Relaxed structures from a DFT study of H at the coincidence interface of Mo(110) with N-terminated TiN(111)

They can include metastable forms and reference structures, such as a clean host or a free molecule. Learned potentials proposed many of the starting structures, and made any amorphous part.

A periodic cell (HMo83N52Ti39), relaxed in r2SCAN with the first 40 atoms held:
175
Lattice="7.2762 2.5725 0 -1.819 12.8626 0 -0.2757 -3.5504 21.373" pbc="T T T"
Ti 0.015 -1.74 17.378
Ti 2.944 -1.738 17.407
Ti 1.447 0.794 17.412
Ti 4.363 0.821 17.388
Ti 2.827 3.326 17.446
Ti 5.783 3.336 17.439
Ti 4.052 11.103 17.44
Ti -0.108 3.313 17.484
Ti 4.223 5.902 17.507
Ti -0.28 8.522 17.497
Ti 1.272 5.947 17.57
Ti 2.655 8.497 17.606
Ti 5.615 8.504 17.551
N -0.018 -0.075 18.58
N 2.939 -0.001 18.638
N 1.364 2.379 18.619
N 4.292 2.438 18.578
N 1.493 -2.5 18.743
N 5.896 0.07 18.739
N 2.763 4.922 18.721
N 5.657 4.893 18.734
N -0.099 4.889 18.769
N 4.308 7.502 18.804
N 2.532 10.395 18.79
N 5.403 10.395 18.83
N 1.118 7.726 18.938
Mo 1.327 3.854 20.045
Mo 0.167 -1.526 20.117
Mo 2.932 -1.48 20.129
Mo 4.039 3.883 20.07
Mo 5.771 6.43 20.092
Mo 2.882 6.502 20.074
Mo -0.609 1.146 20.228
Mo 2.06 1.147 20.243
Mo 4.737 1.131 20.185
Mo -0.511 8.806 20.2
Mo 3.935 11.397 20.162
Mo 0.17 6.25 20.304
Mo 4.79 8.903 20.287
Mo 2.164 9.014 20.381
Mo 1.459 3.449 1.005
Mo 4.172 3.453 1.033
Mo 6.894 3.451 1.045
Mo 5.991 6.044 0.967
Mo 0.523 6.065 1.002
Mo 3.244 6.062 0.967
Mo 2.361 8.626 1.017
Mo 5.07 8.645 1.012
Mo 2.33 0.896 1.076
Mo -0.389 8.601 1.1
Mo -1.298 11.194 1.115
Mo 1.436 11.174 1.125
Mo 4.167 11.168 1.108
Mo 3.256 13.781 1.144
Mo 0.491 2.196 3.274
Mo 3.213 2.195 3.29
Mo 5.951 2.194 3.297
Mo -0.379 4.76 3.25
Mo 2.335 4.766 3.253
Mo 5.047 4.765 3.265
Mo 1.453 7.324 3.276
Mo 4.177 7.328 3.256
Mo 0.521 9.892 3.315
Mo 3.255 9.892 3.301
Mo 5.989 9.892 3.289
Mo -0.416 12.476 3.303
Mo 2.317 12.474 3.318
Mo 5.057 12.468 3.328
Mo 2.312 0.896 5.503
Mo 1.418 3.487 5.488
Mo 4.144 3.486 5.481
Mo 6.868 3.478 5.496
Mo 0.514 6.05 5.495
Mo 3.246 6.046 5.505
Mo 5.974 6.053 5.498
Mo -0.405 8.614 5.506
Mo 2.328 8.61 5.503
Mo 5.057 8.61 5.488
Mo -1.335 11.178 5.506
Mo 1.396 11.177 5.511
Mo 4.124 11.184 5.507
Mo 3.216 13.75 5.504
Mo 1.331 -0.431 7.729
Mo 0.524 2.201 7.725
Mo 3.205 2.17 7.697
Mo 5.896 2.155 7.704
Mo -0.331 4.814 7.72
Mo 2.405 4.802 7.728
Mo 5.111 4.798 7.737
Mo 1.462 7.348 7.738
Mo 4.203 7.367 7.725
Mo 5.904 9.954 7.696
Mo 2.234 12.428 7.749
Mo 0.463 9.87 7.761
Mo 3.215 9.879 7.759
Mo 4.978 12.447 7.762
H -0.117 6.625 8.953
Mo 4.589 0.777 10.029
Mo -0.2 8.436 10.036
Mo 2.682 8.433 10.043
Mo 1.302 11.037 10.018
Mo 4.176 11.029 10.03
Mo -1.595 11.063 10.02
Mo 1.619 0.761 10.063
Mo -0.123 3.301 10.063
Mo 2.867 3.289 10.064
Mo 5.887 3.306 10.071
Mo 1.298 5.836 10.109
Mo 4.209 5.875 10.068
Mo 5.602 8.424 10.055
N 0.097 -0.051 11.289
N 3.067 -0.075 11.285
N 1.388 2.534 11.318
N 4.382 2.532 11.297
N 5.704 5.088 11.337
N 4.163 7.618 11.346
N -0.192 10.166 11.301
N 2.709 10.167 11.328
N 5.61 10.165 11.337
N 4.176 12.773 11.298
N -0.19 5.052 11.359
N 2.776 5.058 11.362
N 1.245 7.597 11.355
Ti 1.538 -0.937 12.513
Ti 2.914 1.664 12.526
Ti 5.868 1.651 12.517
Ti 2.656 11.914 12.534
Ti -0.042 1.671 12.557
Ti 1.334 4.222 12.601
Ti 4.28 4.237 12.582
Ti -0.191 6.766 12.619
Ti 2.742 6.779 12.618
Ti 5.668 6.781 12.613
Ti -1.694 9.33 12.567
Ti 1.237 9.334 12.597
Ti 4.158 9.336 12.608
N 0.077 -1.801 13.73
N 1.47 0.774 13.717
N 4.412 0.777 13.718
N 5.794 3.35 13.734
N -0.107 3.357 13.788
N 2.841 3.352 13.761
N 1.286 5.926 13.815
N 4.224 5.929 13.809
N -0.226 8.479 13.798
N 2.7 8.48 13.816
N 5.627 8.491 13.819
N 1.189 11.056 13.752
N 4.12 11.051 13.776
Ti 0.015 -0.083 14.975
Ti 2.956 -0.092 14.981
Ti 5.885 -0.096 14.997
Ti 1.392 2.475 14.986
Ti 4.346 2.489 14.982
Ti 2.776 5.048 15.034
Ti 5.723 5.046 15.007
Ti -0.278 10.195 15.023
Ti 2.66 10.193 15.047
Ti -0.163 5.046 15.071
Ti 1.247 7.624 15.098
Ti 4.175 7.628 15.093
Ti 5.596 10.2 15.072
N 1.489 -0.928 16.183
N 4.423 -0.927 16.215
N -0.059 1.628 16.209
N 2.887 1.636 16.181
N 5.828 1.643 16.175
N 4.274 4.2 16.239
N -1.737 9.356 16.249
N 1.324 4.203 16.283
N -0.206 6.769 16.34
N 2.726 6.77 16.343
N 5.665 6.768 16.308
N 1.207 9.347 16.302
N 4.128 9.341 16.337

A periodic cell (HMo82N52Ti39), relaxed in r2SCAN with the first 40 atoms held:
174
Lattice="7.2762 2.5725 0 -1.819 12.8626 0 -0.2757 -3.5504 21.373" pbc="T T T"
Ti 0.015 -1.74 17.378
Ti 2.944 -1.738 17.407
Ti 1.447 0.794 17.412
Ti 4.363 0.821 17.388
Ti 2.827 3.326 17.446
Ti 5.783 3.336 17.439
Ti 4.052 11.103 17.44
Ti -0.108 3.313 17.484
Ti 4.223 5.902 17.507
Ti -0.28 8.522 17.497
Ti 1.272 5.947 17.57
Ti 2.655 8.497 17.606
Ti 5.615 8.504 17.551
N -0.018 -0.075 18.58
N 2.939 -0.001 18.638
N 1.364 2.379 18.619
N 4.292 2.438 18.578
N 1.493 -2.5 18.743
N 5.896 0.07 18.739
N 2.763 4.922 18.721
N 5.657 4.893 18.734
N -0.099 4.889 18.769
N 4.308 7.502 18.804
N 2.532 10.395 18.79
N 5.403 10.395 18.83
N 1.118 7.726 18.938
Mo 1.327 3.854 20.045
Mo 0.167 -1.526 20.117
Mo 2.932 -1.48 20.129
Mo 4.039 3.883 20.07
Mo 5.771 6.43 20.092
Mo 2.882 6.502 20.074
Mo -0.609 1.146 20.228
Mo 2.06 1.147 20.243
Mo 4.737 1.131 20.185
Mo -0.511 8.806 20.2
Mo 3.935 11.397 20.162
Mo 0.17 6.25 20.304
Mo 4.79 8.903 20.287
Mo 2.164 9.014 20.381
Mo 1.472 3.443 1.014
Mo 4.185 3.446 1.041
Mo 6.003 6.038 0.972
Mo 0.535 6.061 1.007
Mo 3.256 6.058 0.973
Mo 2.374 8.623 1.022
Mo 5.085 8.641 1.02
Mo 2.344 0.892 1.084
Mo 6.909 3.446 1.052
Mo -0.374 8.598 1.107
Mo -1.284 11.19 1.125
Mo 1.451 11.171 1.134
Mo 4.184 11.163 1.114
Mo 3.273 13.777 1.151
Mo 0.515 2.186 3.285
Mo 3.247 2.184 3.306
Mo 5.978 2.187 3.318
Mo -0.353 4.753 3.263
Mo 2.363 4.76 3.259
Mo 5.077 4.756 3.279
Mo 1.48 7.318 3.288
Mo 4.204 7.324 3.268
Mo 0.544 9.886 3.328
Mo 3.284 9.887 3.313
Mo 6.019 9.885 3.303
Mo -0.389 12.47 3.321
Mo 2.347 12.465 3.328
Mo 5.079 12.466 3.348
Mo 2.348 0.889 5.509
Mo 1.457 3.476 5.499
Mo 4.174 3.48 5.502
Mo 6.899 3.465 5.528
Mo 0.555 6.034 5.507
Mo 3.29 6.034 5.517
Mo 6.008 6.034 5.516
Mo -0.364 8.604 5.532
Mo 2.37 8.599 5.517
Mo 5.102 8.61 5.507
Mo -1.295 11.17 5.539
Mo 1.446 11.172 5.523
Mo 4.173 11.171 5.529
Mo 5.085 0.908 5.56
Mo 1.393 -0.455 7.737
Mo 3.249 2.149 7.723
Mo 0.585 2.196 7.744
Mo -0.296 4.803 7.722
Mo 2.444 4.788 7.744
Mo 4.253 7.355 7.739
Mo 5.956 2.175 7.793
Mo 5.129 4.765 7.786
Mo -1.238 7.317 7.76
Mo 1.518 7.331 7.751
Mo 0.521 9.855 7.782
Mo 3.282 9.872 7.771
Mo 2.296 12.416 7.755
Mo 5.037 12.439 7.787
H 6.577 4.165 9.039
Mo 4.568 0.765 10.028
Mo 1.187 5.869 10.046
Mo -0.208 8.457 10.043
Mo 4.176 11.023 10.025
Mo 1.329 11.078 10.027
Mo 1.495 0.699 10.103
Mo -0.176 3.299 10.082
Mo 2.92 3.281 10.085
Mo 4.119 5.918 10.074
Mo 2.677 8.44 10.056
Mo 5.571 8.457 10.055
Mo -1.603 11.067 10.075
N 0.041 -0.067 11.328
N 3.007 -0.046 11.27
N 1.383 2.546 11.273
N 4.354 2.502 11.304
N -0.219 5.057 11.35
N 2.703 5.082 11.337
N -0.19 10.185 11.322
N 2.708 10.181 11.336
N 5.606 10.182 11.346
N 4.15 12.774 11.303
N 5.66 5.139 11.355
N 1.232 7.601 11.352
N 4.145 7.638 11.374
Ti -0.09 1.636 12.435
Ti 5.844 1.71 12.438
Ti 1.529 -0.942 12.51
Ti 2.863 1.665 12.515
Ti 4.3 4.198 12.466
Ti 2.629 11.935 12.534
Ti 1.32 4.228 12.594
Ti -0.198 6.766 12.619
Ti 2.727 6.771 12.617
Ti 5.647 6.792 12.596
Ti -1.711 9.343 12.574
Ti 1.225 9.34 12.593
Ti 4.152 9.345 12.618
N 0.061 -1.795 13.73
N 1.431 0.778 13.723
N 4.391 0.788 13.707
N 2.83 3.354 13.738
N 5.774 3.36 13.714
N -0.124 3.347 13.762
N 1.273 5.924 13.812
N 4.209 5.922 13.791
N -0.238 8.485 13.798
N 2.689 8.483 13.817
N 5.617 8.504 13.831
N 1.192 11.057 13.768
N 4.106 11.065 13.779
Ti 0.005 -0.082 14.97
Ti 2.943 -0.09 14.984
Ti 5.875 -0.083 14.992
Ti 1.37 2.472 14.981
Ti 4.322 2.488 14.975
Ti 2.763 5.042 15.023
Ti 5.706 5.056 14.998
Ti -0.277 10.2 15.023
Ti -0.172 5.056 15.072
Ti 1.241 7.618 15.095
Ti 4.167 7.642 15.102
Ti 2.656 10.197 15.055
Ti 5.591 10.202 15.079
N 1.479 -0.925 16.182
N 4.419 -0.923 16.214
N -0.073 1.63 16.203
N 2.875 1.638 16.175
N 5.817 1.65 16.17
N 4.268 4.2 16.232
N -1.741 9.363 16.249
N 1.319 4.201 16.278
N -0.209 6.772 16.343
N 2.725 6.768 16.34
N 5.662 6.766 16.304
N 1.207 9.345 16.303
N 4.126 9.346 16.342

A slab (HMo83N52Ti39), relaxed in r2SCAN with the first 40 atoms held:
175
Lattice="7.2762 2.5725 0 -1.819 12.8626 0 0 0 32.88" pbc="T T F"
Ti 1.447 0.794 12.41
Ti 2.827 3.326 12.444
Ti 5.783 3.336 12.438
Ti 1.125 11.125 12.406
Ti 4.052 11.103 12.439
Ti 2.544 13.684 12.387
Ti 5.472 13.695 12.376
Ti -0.108 3.313 12.483
Ti 4.223 5.902 12.506
Ti -0.28 8.522 12.495
Ti 5.615 8.504 12.55
Ti 1.272 5.947 12.568
Ti 2.655 8.497 12.605
N 1.364 2.379 13.618
N 4.292 2.438 13.577
N 1.12 12.862 13.637
N 5.439 15.36 13.578
N 2.763 4.922 13.72
N 5.657 4.893 13.733
N -0.326 10.363 13.742
N 4.077 12.933 13.737
N -0.099 4.889 13.768
N 4.308 7.502 13.803
N 2.532 10.395 13.789
N 5.403 10.395 13.829
N 1.118 7.726 13.937
Mo 1.327 3.854 15.044
Mo 4.039 3.883 15.068
Mo 5.771 6.43 15.09
Mo 2.882 6.502 15.072
Mo 1.113 11.383 15.127
Mo 5.624 13.909 15.115
Mo 2.06 1.147 15.241
Mo 6.667 3.719 15.226
Mo -0.511 8.806 15.199
Mo 3.935 11.397 15.161
Mo 2.918 13.994 15.183
Mo 0.17 6.25 15.302
Mo 4.79 8.903 15.285
Mo 2.164 9.014 15.379
H 4.164 7.65 5.519
N 1.366 2.517 6.519
N 4.306 2.52 6.509
N 5.707 5.108 6.547
N 4.165 7.645 6.537
N -0.293 10.19 6.533
N 1.095 12.782 6.502
N 4.035 12.774 6.516
N 5.431 15.36 6.5
N -0.185 5.071 6.587
N 2.755 5.109 6.566
N 1.232 7.617 6.596
N 2.65 10.191 6.564
N 5.555 10.196 6.581
Ti -0.092 1.619 7.298
Ti 2.84 1.626 7.284
Ti 1.305 4.196 7.348
Ti 4.238 4.208 7.319
Ti -0.378 11.913 7.288
Ti 2.556 11.927 7.31
Ti 5.501 11.93 7.333
Ti 3.955 14.49 7.283
Ti -0.251 6.777 7.402
Ti 2.652 6.757 7.434
Ti 5.688 6.753 7.415
Ti 1.16 9.346 7.364
Ti 4.095 9.408 7.428
N 1.429 0.798 8.798
N 2.82 3.382 8.839
N 5.764 3.376 8.815
N 1.159 11.052 8.838
N 2.553 13.645 8.796
N 5.497 13.632 8.811
N -0.119 3.376 8.864
N 1.288 5.938 8.906
N 4.219 5.949 8.894
N -0.242 8.485 8.89
N 2.7 8.488 8.909
N 5.621 8.497 8.911
N 4.093 11.051 8.864
Ti 1.369 2.469 9.957
Ti 4.32 2.478 9.955
Ti 5.704 5.048 9.991
Ti 2.766 5.055 10.026
Ti -0.304 10.203 9.988
Ti 2.637 10.197 10.037
Ti 1.103 12.771 9.959
Ti 4.032 12.771 9.972
Ti 5.438 15.341 9.954
Ti -0.159 5.077 10.082
Ti 1.247 7.64 10.11
Ti 4.179 7.645 10.091
Ti 5.596 10.206 10.07
N -0.065 1.633 11.197
N 2.874 1.64 11.172
N 4.273 4.202 11.228
N -0.346 11.934 11.176
N 2.588 11.937 11.208
N 5.526 11.937 11.244
N 3.992 14.505 11.168
N 1.328 4.202 11.275
N -0.211 6.781 11.338
N 2.731 6.774 11.34
N 5.67 6.771 11.303
N 1.193 9.361 11.298
N 4.12 9.354 11.333
Mo 2.982 2.506 17.338
Mo 5.729 2.488 17.34
Mo 0.259 2.511 17.375
Mo 2.099 5.074 17.388
Mo 4.808 5.091 17.383
Mo -0.623 12.755 17.373
Mo 2.094 12.762 17.407
Mo 4.815 12.762 17.417
Mo -0.645 5.048 17.468
Mo 1.177 7.623 17.494
Mo 3.909 7.618 17.484
Mo 0.255 10.207 17.453
Mo 3 10.229 17.519
Mo 5.719 10.215 17.492
Mo 2.084 1.206 19.626
Mo 1.201 3.771 19.638
Mo 3.923 3.774 19.625
Mo 6.642 3.776 19.618
Mo 2.978 14.069 19.646
Mo 0.275 6.336 19.682
Mo 3.009 6.34 19.663
Mo 5.74 6.335 19.655
Mo -0.659 8.915 19.677
Mo 2.079 8.92 19.694
Mo 4.817 8.91 19.697
Mo -1.579 11.501 19.652
Mo 1.146 11.498 19.662
Mo 3.883 11.501 19.678
Mo 0.261 2.483 21.861
Mo 2.983 2.487 21.876
Mo 5.709 2.481 21.882
Mo 2.093 5.045 21.887
Mo -0.637 5.054 21.89
Mo 4.814 5.054 21.865
Mo 1.181 7.628 21.895
Mo 3.91 7.627 21.897
Mo 0.267 10.217 21.883
Mo 2.995 10.207 21.888
Mo 5.724 10.215 21.902
Mo -0.652 12.786 21.865
Mo 2.086 12.803 21.882
Mo 4.816 12.79 21.886
Mo 2.105 1.186 24.103
Mo 1.193 3.776 24.11
Mo 3.939 3.761 24.126
Mo 6.641 3.789 24.051
Mo 0.27 6.344 24.138
Mo 3.004 6.345 24.139
Mo 5.746 6.344 24.149
Mo -0.66 8.915 24.115
Mo 4.809 8.914 24.143
Mo -1.577 11.522 24.12
Mo 1.16 11.484 24.061
Mo 3.866 11.509 24.133
Mo 2.993 14.067 24.145
Mo 2.066 8.919 24.155
Mo 0.36 2.431 26.229
Mo 3.07 2.57 26.187
Mo 4.88 5.05 26.21
Mo 2.114 5.061 26.234
Mo 2.931 10.214 26.214
Mo 5.696 10.199 26.235
Mo 0.169 10.253 26.235
Mo 4.742 12.682 26.199
Mo -0.631 5.047 26.259
Mo 1.171 7.64 26.257
Mo 3.91 7.629 26.257
Mo 0.599 12.753 26.401
Mo 5.364 15.375 26.406

A slab (HMo83N52Ti39), relaxed in r2SCAN with the first 40 atoms held:
175
Lattice="7.2762 2.5725 0 -1.819 12.8626 0 0 0 32.88" pbc="T T F"
Ti 1.447 0.794 12.41
Ti 2.827 3.326 12.444
Ti 5.783 3.336 12.438
Ti 1.125 11.125 12.406
Ti 4.052 11.103 12.439
Ti 2.544 13.684 12.387
Ti 5.472 13.695 12.376
Ti -0.108 3.313 12.483
Ti 4.223 5.902 12.506
Ti -0.28 8.522 12.495
Ti 5.615 8.504 12.55
Ti 1.272 5.947 12.568
Ti 2.655 8.497 12.605
N 1.364 2.379 13.618
N 4.292 2.438 13.577
N 1.12 12.862 13.637
N 5.439 15.36 13.578
N 2.763 4.922 13.72
N 5.657 4.893 13.733
N -0.326 10.363 13.742
N 4.077 12.933 13.737
N -0.099 4.889 13.768
N 4.308 7.502 13.803
N 2.532 10.395 13.789
N 5.403 10.395 13.829
N 1.118 7.726 13.937
Mo 1.327 3.854 15.044
Mo 4.039 3.883 15.068
Mo 5.771 6.43 15.09
Mo 2.882 6.502 15.072
Mo 1.113 11.383 15.127
Mo 5.624 13.909 15.115
Mo 2.06 1.147 15.241
Mo 6.667 3.719 15.226
Mo -0.511 8.806 15.199
Mo 3.935 11.397 15.161
Mo 2.918 13.994 15.183
Mo 0.17 6.25 15.302
Mo 4.79 8.903 15.285
Mo 2.164 9.014 15.379
H 5.438 15.367 5.434
N 1.349 2.514 6.526
N 4.308 2.488 6.516
N 5.713 5.092 6.545
N -0.292 10.206 6.542
N 1.082 12.764 6.514
N 4.029 12.789 6.522
N 5.433 15.363 6.453
N -0.173 5.086 6.578
N 2.772 5.086 6.556
N 1.237 7.633 6.585
N 4.17 7.647 6.585
N 2.64 10.192 6.555
N 5.576 10.208 6.574
Ti 2.82 1.618 7.293
Ti -0.113 1.691 7.343
Ti 1.303 4.224 7.343
Ti 4.234 4.204 7.318
Ti -0.333 11.873 7.345
Ti 2.564 11.897 7.315
Ti 5.502 11.912 7.335
Ti 3.907 14.458 7.336
Ti -0.231 6.784 7.391
Ti 2.709 6.783 7.384
Ti 5.639 6.8 7.373
Ti 1.178 9.332 7.365
Ti 4.111 9.349 7.38
N 1.429 0.795 8.802
N 2.825 3.376 8.84
N 5.776 3.367 8.812
N 1.154 11.063 8.832
N 2.555 13.65 8.797
N 5.495 13.647 8.812
N -0.116 3.362 8.861
N 1.288 5.929 8.905
N 4.219 5.934 8.893
N -0.248 8.488 8.89
N 2.688 8.494 8.909
N 5.624 8.496 8.909
N 4.091 11.06 8.863
Ti 1.378 2.471 9.97
Ti 4.32 2.49 9.971
Ti 2.76 5.06 10.008
Ti 5.701 5.054 9.99
Ti -0.305 10.2 10.001
Ti 2.637 10.198 10.024
Ti 1.113 12.783 9.974
Ti 4.039 12.773 9.982
Ti 5.442 15.348 9.957
Ti -0.169 5.063 10.065
Ti 1.245 7.632 10.098
Ti 4.173 7.643 10.094
Ti 5.589 10.202 10.054
N -0.066 1.635 11.201
N 2.875 1.641 11.179
N 4.271 4.205 11.23
N -0.344 11.935 11.18
N 2.59 11.934 11.21
N 5.526 11.934 11.244
N 3.995 14.506 11.173
N 1.328 4.205 11.272
N -0.214 6.778 11.331
N 2.727 6.774 11.336
N 5.669 6.771 11.3
N 1.194 9.358 11.294
N 4.118 9.353 11.328
Mo 2.982 2.506 17.338
Mo 5.729 2.488 17.34
Mo 0.259 2.511 17.375
Mo 2.099 5.074 17.388
Mo 4.807 5.091 17.383
Mo -0.623 12.755 17.373
Mo 2.094 12.763 17.407
Mo 4.815 12.762 17.417
Mo -0.645 5.048 17.469
Mo 1.177 7.623 17.494
Mo 3.909 7.619 17.484
Mo 0.254 10.207 17.453
Mo 3 10.229 17.519
Mo 5.719 10.215 17.492
Mo 2.083 1.206 19.626
Mo 1.201 3.771 19.638
Mo 3.923 3.774 19.625
Mo 6.642 3.776 19.618
Mo 2.977 14.069 19.646
Mo 0.275 6.337 19.682
Mo 3.008 6.34 19.663
Mo 5.74 6.336 19.655
Mo -0.659 8.915 19.677
Mo 2.079 8.92 19.694
Mo 4.817 8.911 19.697
Mo -1.579 11.501 19.652
Mo 1.145 11.498 19.662
Mo 3.882 11.501 19.678
Mo 0.261 2.483 21.861
Mo 2.983 2.487 21.876
Mo 5.709 2.482 21.882
Mo 2.093 5.045 21.887
Mo -0.637 5.054 21.89
Mo 4.814 5.054 21.865
Mo 1.181 7.628 21.895
Mo 3.909 7.627 21.897
Mo 0.267 10.218 21.883
Mo 2.995 10.207 21.888
Mo 5.724 10.216 21.902
Mo -0.653 12.787 21.865
Mo 2.085 12.804 21.881
Mo 4.815 12.79 21.886
Mo 2.105 1.186 24.103
Mo 1.193 3.777 24.11
Mo 3.938 3.762 24.126
Mo 6.641 3.789 24.051
Mo 0.269 6.345 24.138
Mo 3.004 6.345 24.139
Mo 5.745 6.344 24.149
Mo -0.661 8.915 24.115
Mo 4.809 8.914 24.143
Mo -1.577 11.523 24.121
Mo 1.159 11.484 24.061
Mo 3.866 11.51 24.133
Mo 2.993 14.067 24.145
Mo 2.066 8.919 24.155
Mo 0.359 2.431 26.229
Mo 3.069 2.57 26.187
Mo 2.113 5.062 26.234
Mo 4.878 5.051 26.21
Mo 2.93 10.214 26.213
Mo 5.695 10.199 26.235
Mo 0.167 10.253 26.235
Mo 4.741 12.683 26.199
Mo -0.632 5.048 26.259
Mo 1.17 7.64 26.258
Mo 3.909 7.629 26.257
Mo 0.596 12.754 26.401
Mo 5.361 15.376 26.406

A slab (HMo82N52Ti39), relaxed in r2SCAN with the first 40 atoms held:
174
Lattice="7.2762 2.5725 0 -1.819 12.8626 0 0 0 32.88" pbc="T T F"
Ti 1.447 0.794 12.41
Ti 2.827 3.326 12.444
Ti 5.783 3.336 12.438
Ti 1.125 11.125 12.406
Ti 4.052 11.103 12.439
Ti 2.544 13.684 12.387
Ti 5.472 13.695 12.376
Ti -0.108 3.313 12.483
Ti 4.223 5.902 12.506
Ti -0.28 8.522 12.495
Ti 5.615 8.504 12.55
Ti 1.272 5.947 12.568
Ti 2.655 8.497 12.605
N 1.364 2.379 13.618
N 4.292 2.438 13.577
N 1.12 12.862 13.637
N 5.439 15.36 13.578
N 2.763 4.922 13.72
N 5.657 4.893 13.733
N -0.326 10.363 13.742
N 4.077 12.933 13.737
N -0.099 4.889 13.768
N 4.308 7.502 13.803
N 2.532 10.395 13.789
N 5.403 10.395 13.829
N 1.118 7.726 13.937
Mo 1.327 3.854 15.044
Mo 4.039 3.883 15.068
Mo 5.771 6.43 15.09
Mo 2.882 6.502 15.072
Mo 1.113 11.383 15.127
Mo 5.624 13.909 15.115
Mo 2.06 1.147 15.241
Mo 6.667 3.719 15.226
Mo -0.511 8.806 15.199
Mo 3.935 11.397 15.161
Mo 2.918 13.994 15.183
Mo 0.17 6.25 15.302
Mo 4.79 8.903 15.285
Mo 2.164 9.014 15.379
N 1.363 2.517 6.519
N 4.303 2.508 6.507
N 5.698 5.094 6.538
N -0.303 10.194 6.532
N 1.09 12.778 6.503
N 4.032 12.771 6.515
N 5.425 15.36 6.5
N -0.176 5.085 6.577
N 2.76 5.092 6.558
N 1.231 7.635 6.587
N 4.165 7.645 6.587
N 2.636 10.193 6.555
N 5.572 10.198 6.574
Ti -0.105 1.63 7.283
Ti 2.834 1.625 7.273
Ti 1.299 4.21 7.331
Ti 4.235 4.208 7.304
Ti 1.163 9.346 7.35
Ti -0.384 11.912 7.28
Ti 2.557 11.912 7.297
Ti 5.499 11.915 7.321
Ti 3.953 14.485 7.273
Ti -0.235 6.782 7.385
Ti 2.702 6.784 7.379
Ti 5.639 6.787 7.36
Ti 4.104 9.35 7.372
N 1.431 0.797 8.807
N 2.82 3.378 8.849
N 5.766 3.375 8.822
N 1.159 11.055 8.845
N 2.554 13.647 8.806
N 5.497 13.635 8.82
N -0.118 3.372 8.877
N 1.287 5.934 8.917
N 4.218 5.938 8.902
N -0.245 8.485 8.899
N 2.691 8.492 8.92
N 5.625 8.498 8.921
N 4.093 11.053 8.874
Ti 1.372 2.464 9.945
Ti 5.439 15.339 9.949
Ti 4.321 2.475 9.951
Ti 5.705 5.049 9.968
Ti 2.761 5.056 10.002
Ti -0.304 10.202 9.984
Ti 2.642 10.196 10.017
Ti 5.59 10.205 10.05
Ti 1.106 12.769 9.954
Ti 4.034 12.773 9.964
Ti -0.167 5.067 10.06
Ti 1.248 7.635 10.095
Ti 4.177 7.643 10.089
N -0.066 1.634 11.197
N 2.874 1.64 11.173
N 4.273 4.204 11.227
N -0.345 11.935 11.176
N 2.589 11.936 11.207
N 5.526 11.936 11.243
N 3.993 14.505 11.169
N 1.329 4.203 11.272
N -0.211 6.778 11.333
N 2.729 6.773 11.337
N 5.67 6.769 11.3
N 1.194 9.359 11.295
N 4.12 9.353 11.33
Mo 2.982 2.505 17.342
Mo 5.73 2.489 17.345
Mo 0.259 2.509 17.38
Mo 2.1 5.071 17.388
Mo 4.809 5.09 17.379
Mo -0.625 12.756 17.375
Mo 2.09 12.763 17.41
Mo 4.812 12.764 17.42
Mo -0.647 5.047 17.468
Mo 1.179 7.622 17.492
Mo 3.91 7.617 17.48
Mo 0.252 10.211 17.455
Mo 2.996 10.229 17.514
Mo 5.717 10.217 17.491
Mo 2.083 1.207 19.633
Mo 1.196 3.768 19.632
Mo 3.925 3.765 19.626
Mo 6.642 3.772 19.625
Mo 2.976 14.069 19.645
Mo 0.274 6.335 19.673
Mo 3.009 6.334 19.661
Mo 5.742 6.329 19.656
Mo -0.657 8.918 19.668
Mo 2.076 8.925 19.688
Mo 4.814 8.916 19.693
Mo -1.581 11.502 19.656
Mo 1.144 11.502 19.667
Mo 3.88 11.511 19.677
Mo 0.262 2.47 21.883
Mo 2.977 2.496 21.868
Mo 5.708 2.479 21.902
Mo -0.638 5.05 21.875
Mo 2.092 5.043 21.867
Mo 4.82 5.043 21.875
Mo 1.18 7.631 21.876
Mo 3.908 7.628 21.873
Mo 0.268 10.228 21.894
Mo 2.99 10.219 21.895
Mo 5.723 10.214 21.881
Mo -0.653 12.787 21.895
Mo 2.083 12.808 21.902
Mo 4.817 12.783 21.872
Mo 2.111 1.184 24.148
Mo 1.144 3.766 24.101
Mo 3.919 3.761 24.12
Mo 0.265 6.344 24.115
Mo 2.989 6.338 24.098
Mo 5.708 6.345 24.12
Mo -0.62 8.923 24.09
Mo 2.1 8.916 24.124
Mo 4.819 8.922 24.108
Mo -1.582 11.512 24.133
Mo 3.886 11.516 24.136
Mo 2.988 14.07 24.072
Mo 6.63 3.758 24.162
Mo 1.172 11.509 24.154
Mo -0.598 12.75 26.149
Mo 0.257 2.547 26.227
Mo 2.114 5.036 26.248
Mo -0.64 5.07 26.234
Mo 4.777 5.085 26.195
Mo 1.159 7.624 26.229
Mo 3.02 10.15 26.201
Mo 0.24 10.17 26.21
Mo 5.679 10.232 26.247
Mo 4.979 12.689 26.2
Mo 2.831 2.639 26.256
Mo 3.897 7.63 26.251
H 1.503 1.5 27.323
